Relaxed structures from a DFT study of these cases:
- a 2-atom Co cluster on α-cristobalite SiO2(101) with 4.9 Si-CH3 per nm²
- a single Co adatom on α-cristobalite SiO2(101) with 4.9 Si-CH3 per nm²
- a 3-atom Co cluster on α-cristobalite SiO2(101) with 4.9 Si-CH3 per nm²
- a 4-atom Co cluster on α-cristobalite SiO2(101) with 4.9 Si-CH3 per nm²
- a 5-atom Co cluster on α-cristobalite SiO2(101) with 4.9 Si-CH3 per nm²
- a 6-atom Co cluster on α-cristobalite SiO2(101) with 4.9 Si-CH3 per nm²

They can include metastable forms and reference structures, such as a clean host or a free molecule. Learned potentials proposed many of the starting structures, and made any amorphous part.

A clean slab (C8H32O56Si32), relaxed in rev-vdW-DF2 with the first 40 atoms held:
128
Lattice="12.8567 0 0 -2.0524 12.6918 0 0 0 27.8" pbc="T T F"
H 7.08 2.814 2
H 3.353 5.987 2
H -0.375 9.16 2
H 8.755 12.333 2
H 1.73 0.184 2.474
H 10.859 3.357 2.474
H 7.132 6.53 2.474
H 3.405 9.703 2.474
O 5.86 1.102 3.332
O 2.133 4.275 3.332
O 11.262 7.448 3.332
O 7.535 10.621 3.332
Si 6.589 2.542 3.355
Si 2.862 5.715 3.355
Si -0.866 8.888 3.355
Si 8.264 12.061 3.355
Si 2.254 0.295 3.843
O 9.267 0.518 3.773
Si 11.383 3.467 3.843
O 5.539 3.691 3.773
Si 7.656 6.64 3.843
O 1.812 6.864 3.773
Si 3.929 9.813 3.843
O 10.941 10.037 3.773
O 0 2.816 3.898
O 9.129 5.989 3.898
O 5.402 9.162 3.898
O 1.675 12.335 3.898
Si 5.232 0.017 4.345
O 2.383 1.84 4.29
Si 1.505 3.19 4.345
O 11.512 5.013 4.29
Si 10.634 6.363 4.345
O 7.785 8.186 4.29
Si 6.907 9.536 4.345
O 4.058 11.359 4.29
O 7.806 2.578 4.414
O 4.078 5.75 4.414
O 0.351 8.923 4.414
O 9.481 12.096 4.414
Si 9.104 1.716 4.859
O 10.416 2.674 4.892
Si 5.377 4.889 4.859
O 6.689 5.846 4.892
Si 1.649 8.062 4.859
O 2.961 9.02 4.892
Si 10.779 11.235 4.859
O -0.766 12.193 4.892
O 5.277 0.637 5.854
O 1.55 3.81 5.854
O 10.679 6.982 5.854
O 6.952 10.155 5.854
O 8.88 1.106 6.345
O 5.153 4.279 6.345
O 1.426 7.452 6.345
O 10.555 10.625 6.345
Si 4.739 0.365 7.362
O 0.263 2.099 7.393
Si 1.012 3.538 7.362
O 9.393 5.272 7.393
Si 10.141 6.711 7.362
O 5.665 8.445 7.393
Si 6.414 9.884 7.362
O 1.938 11.618 7.393
O 11.016 0.544 7.835
Si 9.554 1.253 7.817
O 3.687 1.53 7.785
O 7.289 3.717 7.835
Si 5.827 4.426 7.817
O -0.04 4.703 7.785
O 3.562 6.89 7.835
Si 2.1 7.598 7.817
O 9.089 7.876 7.785
O -0.165 10.063 7.835
Si -1.628 10.771 7.817
O 5.362 11.049 7.785
O 9.737 2.811 8.256
O 6.009 5.983 8.256
O 2.282 9.156 8.256
O -1.445 12.329 8.256
Si 12.504 0.958 8.383
Si 8.777 4.131 8.383
Si 5.049 7.304 8.383
Si 1.322 10.477 8.383
O 5.948 0.415 8.457
O 2.221 3.588 8.457
O 11.35 6.761 8.457
O 7.623 9.934 8.457
O 8.583 0.519 8.891
Si 3.54 2.723 8.896
O 4.855 3.692 8.891
Si -0.187 5.896 8.896
O 1.128 6.865 8.891
Si 8.942 9.069 8.896
O 10.257 10.037 8.891
Si 5.215 12.241 8.896
C 12.395 1.504 10.152
C 8.668 4.677 10.152
C 4.941 7.85 10.152
C 1.213 11.023 10.152
H 11.584 2.237 10.266
H 7.857 5.41 10.266
H 4.129 8.583 10.266
H 0.402 11.756 10.266
H 0.467 1.964 10.514
H 9.596 5.137 10.514
H 5.869 8.31 10.514
H 2.142 11.483 10.514
C 3.374 2.082 10.625
C -0.353 5.255 10.625
C 8.776 8.428 10.625
C 5.049 11.601 10.625
H 2.569 1.342 10.724
H 11.699 4.515 10.724
H 7.971 7.688 10.724
H 4.244 10.861 10.724
H 12.164 0.639 10.793
H 8.437 3.812 10.793
H 4.71 6.985 10.793
H 0.982 10.158 10.793
H 4.316 1.602 10.929
H 0.589 4.775 10.929
H 9.719 7.948 10.929
H 5.991 11.121 10.929
H 3.175 2.908 11.323
H -0.553 6.081 11.323
H 8.577 9.254 11.323
H 4.849 12.427 11.323

A slab (C8CoH32O56Si32, net moment 3 μB), relaxed in rev-vdW-DF2 with the first 40 atoms held:
129
Lattice="12.8567 0 0 -2.0524 12.6918 0 0 0 27.8" pbc="T T F"
H 7.08 2.814 2
H 3.353 5.987 2
H -0.375 9.16 2
H 8.755 12.333 2
H 1.73 0.184 2.474
H 10.859 3.357 2.474
H 7.132 6.53 2.474
H 3.405 9.703 2.474
O 5.86 1.102 3.332
O 2.133 4.275 3.332
O 11.262 7.448 3.332
O 7.535 10.621 3.332
Si 6.589 2.542 3.355
Si 2.862 5.715 3.355
Si -0.866 8.888 3.355
Si 8.264 12.061 3.355
Si 2.254 0.294 3.843
O 9.266 0.518 3.774
Si 11.383 3.467 3.843
O 5.539 3.691 3.774
Si 7.656 6.64 3.843
O 1.812 6.864 3.774
Si 3.929 9.813 3.843
O 10.942 10.037 3.774
O 0 2.816 3.898
O 9.129 5.989 3.898
O 5.402 9.162 3.898
O 1.675 12.335 3.898
Si 5.232 0.017 4.345
O 2.383 1.84 4.29
Si 1.505 3.19 4.345
O 11.512 5.013 4.29
Si 10.634 6.363 4.345
O 7.785 8.186 4.29
Si 6.907 9.536 4.345
O 4.058 11.359 4.29
O 7.806 2.577 4.414
O 4.078 5.75 4.414
O 0.351 8.923 4.414
O 9.48 12.096 4.414
Si 9.103 1.714 4.867
O 10.416 2.67 4.894
Si 5.376 4.89 4.859
O 6.688 5.847 4.891
Si 1.649 8.062 4.861
O 2.962 9.02 4.891
Si 10.778 11.235 4.858
O -0.766 12.191 4.892
O 5.268 0.644 5.85
O 1.557 3.823 5.85
O 10.675 6.995 5.849
O 6.973 10.148 5.852
O 5.152 4.276 6.341
O 1.425 7.463 6.349
O 10.546 10.627 6.342
O 8.89 1.113 6.369
Si 4.732 0.399 7.361
O 0.246 2.118 7.355
Si 1.004 3.555 7.353
O 9.368 5.305 7.378
Si 10.131 6.738 7.358
O 5.634 8.503 7.435
Si 6.427 9.913 7.36
O 1.951 11.645 7.435
O 5.408 11.133 7.71
Si 9.569 1.297 7.836
O 3.689 1.567 7.78
Si 5.818 4.451 7.813
O -0.046 4.722 7.773
O 3.556 6.911 7.843
Si 2.091 7.615 7.824
O 9.091 7.913 7.783
O -0.163 10.082 7.813
Si -1.627 10.787 7.807
O 11.018 0.578 7.894
O 7.277 3.736 7.85
O 6.012 6.017 8.214
O -1.436 12.349 8.224
O 9.723 2.855 8.26
O 2.275 9.174 8.266
O 5.968 0.477 8.429
Si 12.533 0.988 8.386
Si 8.759 4.18 8.392
O 11.341 6.776 8.45
Si 5.042 7.323 8.395
Si 1.311 10.492 8.398
O 2.198 3.593 8.465
O 7.626 9.97 8.461
Si 3.534 2.752 8.902
O 4.831 3.745 8.89
Si -0.199 5.907 8.894
O 1.116 6.878 8.892
Si 8.945 9.099 8.904
O 10.262 10.066 8.893
Si 5.19 12.255 8.869
O 8.586 0.554 8.955
C 12.534 1.565 10.143
C 8.662 4.748 10.15
C 4.94 7.799 10.183
C 1.157 11.02 10.168
H 11.722 2.291 10.301
H 7.813 5.437 10.273
H 4.108 8.498 10.345
H 0.307 11.71 10.275
H 0.624 2.05 10.421
H 9.573 5.265 10.482
H 4.106 10.787 10.506
C 4.945 11.498 10.537
C 3.41 2.096 10.627
C -0.374 5.265 10.62
H 5.859 8.272 10.554
C 8.774 8.467 10.633
H 2.053 11.526 10.552
H 2.654 1.308 10.732
H 11.662 4.543 10.722
H 7.976 7.72 10.733
H 12.354 0.72 10.825
H 8.502 3.876 10.807
H 4.749 6.899 10.789
H 0.959 10.141 10.802
H 5.846 10.949 10.849
H 4.384 1.677 10.922
H 0.557 4.767 10.927
H 9.718 7.998 10.949
Co 9.158 0.977 11.019
H 3.168 2.905 11.332
H -0.558 6.096 11.318
H 8.562 9.299 11.322
H 4.729 12.256 11.306

A slab (C8Co2H32O56Si32, net moment 4 μB), relaxed in r2SCAN+rVV10 with the first 40 atoms held:
130
Lattice="12.8567 0 0 -2.0524 12.6918 0 0 0 27.8" pbc="T T F"
H 7.08 2.814 2
H 3.353 5.987 2
H -0.375 9.16 2
H 8.755 12.333 2
H 1.73 0.184 2.474
H 10.859 3.357 2.474
H 7.132 6.53 2.474
H 3.405 9.703 2.474
O 5.86 1.102 3.332
O 2.133 4.275 3.332
O 11.262 7.448 3.332
O 7.535 10.621 3.332
Si 6.589 2.542 3.355
Si 2.862 5.715 3.355
Si -0.866 8.888 3.355
Si 8.264 12.061 3.355
Si 2.254 0.294 3.843
O 9.266 0.518 3.774
Si 11.383 3.467 3.843
O 5.539 3.691 3.774
Si 7.656 6.64 3.843
O 1.812 6.864 3.774
Si 3.929 9.813 3.843
O 10.942 10.037 3.774
O 0 2.816 3.898
O 9.129 5.989 3.898
O 5.402 9.162 3.898
O 1.675 12.335 3.898
Si 5.232 0.017 4.345
O 2.383 1.84 4.29
Si 1.505 3.19 4.345
O 11.512 5.013 4.29
Si 10.634 6.363 4.345
O 7.785 8.186 4.29
Si 6.907 9.536 4.345
O 4.058 11.359 4.29
O 7.806 2.577 4.414
O 4.078 5.75 4.414
O 0.351 8.923 4.414
O 9.48 12.096 4.414
Si 9.103 1.719 4.842
Si 5.375 4.894 4.843
Si 1.648 8.066 4.842
Si 10.777 11.239 4.844
O 10.409 2.672 4.867
O 6.682 5.843 4.869
O 2.953 9.02 4.865
O -0.774 12.193 4.866
O 5.295 0.624 5.841
O 1.541 3.812 5.838
O 10.683 6.986 5.839
O 6.948 10.167 5.836
O 8.884 1.118 6.32
O 5.167 4.31 6.342
O 1.442 7.46 6.319
O 10.565 10.647 6.326
Si 4.763 0.397 7.344
Si 1.014 3.575 7.343
Si 10.143 6.729 7.339
O 5.652 8.484 7.348
Si 6.414 9.908 7.337
O 0.28 2.142 7.416
O 9.38 5.306 7.355
O 1.902 11.699 7.427
O 3.772 1.625 7.701
O 11.016 0.609 7.798
Si 9.55 1.286 7.78
Si 5.841 4.503 7.792
O -0.005 4.748 7.763
O 3.548 6.957 7.84
Si 2.089 7.647 7.787
O 9.113 7.901 7.752
O -0.179 10.125 7.826
Si -1.643 10.806 7.796
O 5.387 11.078 7.769
O 7.282 3.797 7.862
O 9.707 2.842 8.19
O 5.966 6.044 8.247
O 2.257 9.21 8.172
O -1.48 12.361 8.224
O 5.97 0.435 8.419
Si 12.492 0.992 8.363
O 2.251 3.633 8.394
Si 8.794 4.176 8.361
O 11.346 6.758 8.423
Si 5.03 7.382 8.364
O 7.626 9.933 8.41
Si 1.305 10.515 8.363
O 8.591 0.547 8.845
Si 3.531 2.75 8.834
O 1.104 6.934 8.846
O 10.241 10.065 8.848
O 4.85 3.762 8.892
Si -0.178 5.937 8.863
Si 8.943 9.086 8.855
Si 5.234 12.272 8.865
C 12.371 1.522 10.125
C 8.787 4.732 10.112
C 4.956 7.991 10.097
C 1.224 10.991 10.143
H 11.557 2.241 10.238
H 4.126 8.693 10.199
H 7.987 5.455 10.29
H 0.384 11.667 10.315
H 9.73 5.201 10.398
H 5.87 8.501 10.404
H 2.555 1.252 10.483
H 0.426 1.99 10.498
C 3.33 2.021 10.509
H 2.13 11.488 10.492
C -0.31 5.286 10.578
C 8.766 8.44 10.568
C 5.059 11.656 10.588
H 11.799 4.5 10.677
H 7.951 7.723 10.67
H 4.252 10.933 10.698
H 12.145 0.662 10.759
H 4.257 1.548 10.841
H 8.6 3.892 10.784
Co 5.219 4.361 10.808
H 4.789 7.157 10.788
H 1.066 10.102 10.757
H 0.655 4.875 10.883
H 9.689 7.941 10.87
H 5.986 11.172 10.902
H 3.049 2.765 11.259
H -0.562 6.087 11.277
H 8.587 9.259 11.268
H 4.87 12.49 11.268
Co 5.617 4.931 12.862

A slab (C8Co2H32O56Si32, net moment 4 μB), relaxed in r2SCAN+rVV10 with the first 40 atoms held:
130
Lattice="12.8567 0 0 -2.0524 12.6918 0 0 0 27.8" pbc="T T F"
H 7.08 2.814 2
H 3.353 5.987 2
H -0.375 9.16 2
H 8.755 12.333 2
H 1.73 0.184 2.474
H 10.859 3.357 2.474
H 7.132 6.53 2.474
H 3.405 9.703 2.474
O 5.86 1.102 3.332
O 2.133 4.275 3.332
O 11.262 7.448 3.332
O 7.535 10.621 3.332
Si 6.589 2.542 3.355
Si 2.862 5.715 3.355
Si -0.866 8.888 3.355
Si 8.264 12.061 3.355
Si 2.254 0.294 3.843
O 9.266 0.518 3.774
Si 11.383 3.467 3.843
O 5.539 3.691 3.774
Si 7.656 6.64 3.843
O 1.812 6.864 3.774
Si 3.929 9.813 3.843
O 10.942 10.037 3.774
O 0 2.816 3.898
O 9.129 5.989 3.898
O 5.402 9.162 3.898
O 1.675 12.335 3.898
Si 5.232 0.017 4.345
O 2.383 1.84 4.29
Si 1.505 3.19 4.345
O 11.512 5.013 4.29
Si 10.634 6.363 4.345
O 7.785 8.186 4.29
Si 6.907 9.536 4.345
O 4.058 11.359 4.29
O 7.806 2.577 4.414
O 4.078 5.75 4.414
O 0.351 8.923 4.414
O 9.48 12.096 4.414
Si 9.102 1.72 4.843
Si 5.376 4.892 4.842
Si 1.647 8.065 4.847
Si 10.776 11.239 4.84
O 10.408 2.672 4.864
O 6.68 5.848 4.865
O 2.955 9.015 4.866
O -0.775 12.191 4.866
O 5.282 0.668 5.827
O 1.563 3.793 5.84
O 10.671 6.992 5.835
O 6.95 10.157 5.838
O 8.892 1.126 6.326
O 5.172 4.294 6.323
O 1.434 7.483 6.341
O 10.562 10.639 6.325
Si 4.769 0.364 7.326
Si 1.035 3.561 7.346
Si 10.161 6.704 7.336
Si 6.448 9.893 7.347
O 2.017 11.602 7.299
O 0.245 2.156 7.423
O 9.409 5.281 7.361
O 5.732 8.451 7.409
O 0.041 4.771 7.719
O 11.016 0.593 7.808
Si 9.553 1.276 7.792
O 3.71 1.49 7.796
O 7.3 3.764 7.815
Si 5.831 4.432 7.79
O 3.583 6.965 7.793
Si 2.116 7.631 7.796
O 9.134 7.869 7.787
O -0.124 10.165 7.764
Si -1.591 10.82 7.765
O 5.408 11.042 7.786
O 9.713 2.826 8.231
O 5.978 5.982 8.236
O -1.471 12.366 8.197
O 2.247 9.172 8.265
Si 1.356 10.537 8.337
O 5.991 0.414 8.388
Si 12.492 0.989 8.365
O 2.26 3.577 8.403
Si 8.784 4.156 8.351
O 11.389 6.746 8.388
Si 5.066 7.32 8.362
O 7.697 9.96 8.382
O 8.597 0.521 8.85
O 4.873 3.665 8.834
Si 8.977 9.083 8.847
O 10.317 10.036 8.845
Si 3.559 2.712 8.862
Si -0.165 5.9 8.878
O 1.189 6.844 8.889
Si 5.237 12.251 8.861
C 1.342 11.259 10.034
C 12.397 1.444 10.149
C 8.71 4.745 10.099
C 4.95 7.863 10.119
H 7.837 5.387 10.231
H 4.194 8.646 10.218
H 0.404 11.795 10.193
H 2.163 11.964 10.177
H 11.519 2.063 10.339
H 11.73 4.275 10.416
H 9.594 5.316 10.391
H 0.416 1.991 10.496
C -0.357 5.047 10.5
H 5.89 8.257 10.506
Co 11.255 8.818 10.46
C 3.369 2.138 10.6
H 8.099 7.664 10.632
C 8.775 8.521 10.594
C 5.035 11.623 10.578
H 2.57 1.408 10.721
Co 0.444 8.002 10.708
H 4.192 10.938 10.672
H 12.303 0.537 10.752
H 8.608 3.902 10.786
H 0.582 4.55 10.758
H 4.647 7.025 10.753
H 1.39 10.485 10.805
H 4.297 1.679 10.946
H 5.938 11.092 10.888
H 9.69 8.152 11.155
H 8.351 9.318 11.211
H 3.159 2.99 11.251
H -0.635 5.721 11.312
H 4.878 12.449 11.275

A slab (C8Co2H32O56Si32, net moment 4 μB), relaxed in r2SCAN+rVV10 with the first 40 atoms held:
130
Lattice="12.8567 0 0 -2.0524 12.6918 0 0 0 27.8" pbc="T T F"
H 7.08 2.814 2
H 3.353 5.987 2
H -0.375 9.16 2
H 8.755 12.333 2
H 1.73 0.184 2.474
H 10.859 3.357 2.474
H 7.132 6.53 2.474
H 3.405 9.703 2.474
O 5.86 1.102 3.332
O 2.133 4.275 3.332
O 11.262 7.448 3.332
O 7.535 10.621 3.332
Si 6.589 2.542 3.355
Si 2.862 5.715 3.355
Si -0.866 8.888 3.355
Si 8.264 12.061 3.355
Si 2.254 0.294 3.843
O 9.266 0.518 3.774
Si 11.383 3.467 3.843
O 5.539 3.691 3.774
Si 7.656 6.64 3.843
O 1.812 6.864 3.774
Si 3.929 9.813 3.843
O 10.942 10.037 3.774
O 0 2.816 3.898
O 9.129 5.989 3.898
O 5.402 9.162 3.898
O 1.675 12.335 3.898
Si 5.232 0.017 4.345
O 2.383 1.84 4.29
Si 1.505 3.19 4.345
O 11.512 5.013 4.29
Si 10.634 6.363 4.345
O 7.785 8.186 4.29
Si 6.907 9.536 4.345
O 4.058 11.359 4.29
O 7.806 2.577 4.414
O 4.078 5.75 4.414
O 0.351 8.923 4.414
O 9.48 12.096 4.414
Si 9.103 1.719 4.84
Si 5.375 4.894 4.842
Si 1.648 8.066 4.84
Si 10.777 11.239 4.842
O 10.408 2.672 4.864
O 6.681 5.843 4.867
O 2.952 9.02 4.863
O -0.774 12.192 4.864
O 5.292 0.623 5.841
O 1.542 3.809 5.839
O 10.681 6.981 5.84
O 6.947 10.166 5.835
O 8.885 1.12 6.318
O 5.169 4.312 6.34
O 1.442 7.462 6.317
O 10.566 10.648 6.324
Si 4.762 0.391 7.343
Si 1.01 3.567 7.342
Si 10.141 6.724 7.339
O 5.654 8.478 7.342
Si 6.414 9.903 7.336
O 0.274 2.136 7.408
O 9.379 5.302 7.359
O 1.904 11.692 7.419
O 3.77 1.617 7.704
O 11.014 0.607 7.799
Si 9.548 1.283 7.78
Si 5.84 4.502 7.791
O -0.007 4.742 7.761
O 3.549 6.957 7.835
Si 2.088 7.645 7.785
O 9.113 7.897 7.752
O -0.18 10.125 7.823
Si -1.644 10.804 7.795
O 5.386 11.071 7.77
O 7.28 3.797 7.862
O 9.703 2.839 8.192
O 5.963 6.041 8.248
O 2.252 9.207 8.174
O -1.483 12.358 8.222
O 5.969 0.428 8.418
Si 12.49 0.989 8.361
O 2.245 3.619 8.395
Si 8.791 4.172 8.363
O 11.347 6.753 8.42
Si 5.029 7.382 8.361
O 7.627 9.928 8.406
Si 1.305 10.514 8.361
O 8.587 0.542 8.84
Si 3.529 2.742 8.835
O 1.104 6.925 8.839
O 10.239 10.06 8.843
O 4.843 3.76 8.885
Si -0.178 5.93 8.862
Si 8.943 9.081 8.854
Si 5.232 12.265 8.865
C 12.373 1.526 10.121
C 8.781 4.727 10.116
C 4.955 7.998 10.091
C 1.224 10.998 10.138
H 11.557 2.242 10.232
H 4.119 8.693 10.191
H 7.976 5.445 10.292
H 0.38 11.669 10.307
H 9.721 5.201 10.402
H 5.865 8.517 10.394
H 2.566 1.252 10.507
H 0.427 1.999 10.49
C 3.342 2.021 10.515
H 2.127 11.5 10.485
C -0.31 5.281 10.578
C 8.765 8.435 10.567
C 5.058 11.653 10.589
H 11.797 4.497 10.676
H 7.949 7.718 10.666
H 4.251 10.93 10.701
H 12.151 0.668 10.76
H 4.275 1.55 10.837
H 8.599 3.884 10.787
Co 5.189 4.385 10.793
H 4.796 7.164 10.785
H 1.07 10.11 10.756
H 0.656 4.868 10.881
H 9.687 7.935 10.869
H 5.986 11.169 10.904
H 3.074 2.771 11.264
H -0.559 6.082 11.277
H 8.585 9.253 11.268
H 4.87 12.487 11.268
Co 5.574 4.982 12.845

A slab (C8Co2H32O56Si32, net moment 4 μB), relaxed in r2SCAN+rVV10 with the first 40 atoms held:
130
Lattice="12.8567 0 0 -2.0524 12.6918 0 0 0 27.8" pbc="T T F"
H 7.08 2.814 2
H 3.353 5.987 2
H -0.375 9.16 2
H 8.755 12.333 2
H 1.73 0.184 2.474
H 10.859 3.357 2.474
H 7.132 6.53 2.474
H 3.405 9.703 2.474
O 5.86 1.102 3.332
O 2.133 4.275 3.332
O 11.262 7.448 3.332
O 7.535 10.621 3.332
Si 6.589 2.542 3.355
Si 2.862 5.715 3.355
Si -0.866 8.888 3.355
Si 8.264 12.061 3.355
Si 2.254 0.294 3.843
O 9.266 0.518 3.774
Si 11.383 3.467 3.843
O 5.539 3.691 3.774
Si 7.656 6.64 3.843
O 1.812 6.864 3.774
Si 3.929 9.813 3.843
O 10.942 10.037 3.774
O 0 2.816 3.898
O 9.129 5.989 3.898
O 5.402 9.162 3.898
O 1.675 12.335 3.898
Si 5.232 0.017 4.345
O 2.383 1.84 4.29
Si 1.505 3.19 4.345
O 11.512 5.013 4.29
Si 10.634 6.363 4.345
O 7.785 8.186 4.29
Si 6.907 9.536 4.345
O 4.058 11.359 4.29
O 7.806 2.577 4.414
O 4.078 5.75 4.414
O 0.351 8.923 4.414
O 9.48 12.096 4.414
Si 9.103 1.718 4.843
Si 5.374 4.889 4.848
Si 1.649 8.065 4.837
Si 10.778 11.248 4.839
O 10.408 2.672 4.866
O 6.679 5.845 4.865
O 2.953 9.019 4.867
O -0.766 12.186 4.867
O 5.278 0.668 5.831
O 1.533 3.801 5.84
O 10.679 6.979 5.843
O 6.956 10.136 5.849
O 8.905 1.09 6.313
O 5.163 4.274 6.323
O 1.435 7.451 6.311
O 10.547 10.715 6.348
O 2.163 11.471 7.243
Si 4.847 0.271 7.335
O 0.491 1.903 7.327
Si 1.114 3.401 7.347
O 9.529 5.122 7.292
Si 10.215 6.579 7.338
O 5.851 8.292 7.353
Si 6.517 9.761 7.357
O 11.107 0.55 7.699
O 7.338 3.708 7.728
O 3.626 6.915 7.716
O -0.102 10.165 7.671
Si 9.616 1.176 7.762
Si 5.845 4.321 7.788
Si 2.134 7.515 7.761
Si -1.612 10.716 7.792
O 3.736 1.276 7.932
O 0.016 4.46 7.893
O 9.132 7.649 7.875
O 5.435 10.834 7.889
Si 1.4 10.44 8.221
O 6.105 0.3 8.348
O 9.711 2.707 8.263
O 2.391 3.497 8.324
Si 8.818 4.061 8.299
O 5.951 5.851 8.314
Si 5.1 7.232 8.329
O 2.217 9.05 8.28
Si 12.525 0.973 8.386
O 11.471 6.614 8.358
O 7.784 9.823 8.366
O -1.545 12.202 8.508
O 8.722 0.327 8.802
O 4.963 3.451 8.815
O 1.233 6.666 8.788
O 10.408 9.784 8.797
Si 3.593 2.572 8.929
Si -0.106 5.752 8.872
Si 9.033 8.919 8.881
Si 5.322 12.123 8.873
H 12.277 2.867 9.826
H 0.929 12.228 9.807
C 1.252 11.164 9.914
C 12.428 1.799 9.991
C 8.702 4.715 10.019
H 7.933 5.487 10.068
C 4.95 7.876 10.051
H 4.173 8.642 10.09
H 9.64 5.152 10.364
H 5.877 8.324 10.413
H 0.576 10.561 10.541
H 2.182 11.237 10.478
Co -0.817 12.12 10.512
H 11.635 1.411 10.634
C 3.205 2.1 10.645
C 8.835 8.417 10.638
C 5.103 11.623 10.632
H 8.425 3.917 10.711
C -0.292 5.32 10.654
H 4.668 7.074 10.737
H 7.983 7.755 10.794
H 4.313 10.883 10.762
Co 1.328 1.499 10.862
H 11.706 4.685 10.868
H 0.603 4.799 11.004
H 9.731 7.888 10.971
H 6.03 11.183 11.006
H 3.939 1.404 11.06
H -0.39 6.238 11.237
H 10.769 12.084 11.23
H 3.22 3.009 11.268
H 8.711 9.296 11.274
H 4.869 12.489 11.254
H -0.483 12.082 11.937

A slab (C8Co2H32O56Si32, net moment 4 μB), relaxed in PBEsol with the first 40 atoms held:
130
Lattice="12.8567 0 0 -2.0524 12.6918 0 0 0 27.8" pbc="T T F"
H 7.08 2.814 2
H 3.353 5.987 2
H -0.375 9.16 2
H 8.755 12.333 2
H 1.73 0.184 2.474
H 10.859 3.357 2.474
H 7.132 6.53 2.474
H 3.405 9.703 2.474
O 5.86 1.102 3.332
O 2.133 4.275 3.332
O 11.262 7.448 3.332
O 7.535 10.621 3.332
Si 6.589 2.542 3.355
Si 2.862 5.715 3.355
Si -0.866 8.888 3.355
Si 8.264 12.061 3.355
Si 2.254 0.294 3.843
O 9.266 0.518 3.774
Si 11.383 3.467 3.843
O 5.539 3.691 3.774
Si 7.656 6.64 3.843
O 1.812 6.864 3.774
Si 3.929 9.813 3.843
O 10.942 10.037 3.774
O 0 2.816 3.898
O 9.129 5.989 3.898
O 5.402 9.162 3.898
O 1.675 12.335 3.898
Si 5.232 0.017 4.345
O 2.383 1.84 4.29
Si 1.505 3.19 4.345
O 11.512 5.013 4.29
Si 10.634 6.363 4.345
O 7.785 8.186 4.29
Si 6.907 9.536 4.345
O 4.058 11.359 4.29
O 7.806 2.577 4.414
O 4.078 5.75 4.414
O 0.351 8.923 4.414
O 9.48 12.096 4.414
Si 9.105 1.719 4.855
O 10.415 2.674 4.882
Si 5.378 4.892 4.854
O 6.686 5.849 4.882
Si 1.652 8.065 4.857
O 2.961 9.02 4.88
Si 10.78 11.238 4.855
O -0.768 12.191 4.885
O 5.284 0.651 5.844
O 6.937 10.156 5.847
O 1.544 3.796 5.853
O 10.676 6.976 5.851
O 8.893 1.125 6.345
O 5.168 4.297 6.344
O 1.443 7.48 6.351
O 10.57 10.646 6.358
O 2.009 11.587 7.339
Si 4.772 0.349 7.353
O 0.293 2.085 7.415
Si 1.033 3.526 7.369
O 9.431 5.255 7.408
Si 10.178 6.686 7.364
Si 6.448 9.884 7.365
O 5.75 8.431 7.451
O 11.022 0.574 7.836
Si 9.557 1.266 7.819
O 3.705 1.48 7.816
O 7.305 3.744 7.829
Si 5.834 4.426 7.818
O -0.012 4.685 7.799
O 3.589 6.94 7.821
Si 2.113 7.613 7.825
O 9.114 7.839 7.798
O -0.122 10.121 7.831
Si -1.583 10.797 7.809
O 5.397 11.023 7.823
O 9.724 2.812 8.286
O 5.993 5.971 8.293
O 2.277 9.158 8.297
O -1.486 12.327 8.314
O 5.988 0.403 8.432
Si 12.494 0.981 8.413
O 2.264 3.573 8.428
Si 8.782 4.14 8.401
O 11.403 6.763 8.425
Si 5.064 7.309 8.414
O 7.722 9.983 8.381
Si 1.372 10.512 8.387
O 8.605 0.507 8.885
Si 3.562 2.699 8.896
O 4.884 3.65 8.874
Si -0.154 5.883 8.905
O 1.169 6.832 8.881
Si 8.951 9.044 8.868
O 10.344 9.955 8.896
Si 5.24 12.236 8.905
C 1.293 11.164 10.103
H 0.616 12.031 10.133
C 12.386 1.535 10.169
C 8.67 4.707 10.156
C 4.949 7.847 10.175
H 11.562 2.257 10.28
H 7.828 5.409 10.258
H 4.215 8.661 10.272
H 0.454 2.022 10.514
H 9.585 5.212 10.501
H 2.274 11.482 10.486
C 3.367 2.124 10.637
C -0.367 5.26 10.622
H 8.137 7.547 10.616
H 5.912 8.201 10.57
C 8.694 8.5 10.618
C 5.071 11.632 10.639
H 11.674 4.527 10.705
Co 11.043 9.11 10.673
H 12.181 0.675 10.825
H 2.511 1.448 10.771
H 8.474 3.85 10.819
H 4.608 7.008 10.801
H 0.864 10.392 10.772
H 4.26 10.9 10.759
H 4.274 1.59 10.96
H 0.563 4.783 10.969
H 6.011 11.152 10.951
H 8.106 9.248 11.173
H 3.229 2.991 11.302
H -0.593 6.12 11.283
H 9.604 8.258 11.281
H 4.882 12.475 11.323
Co -0.665 8.695 12.239
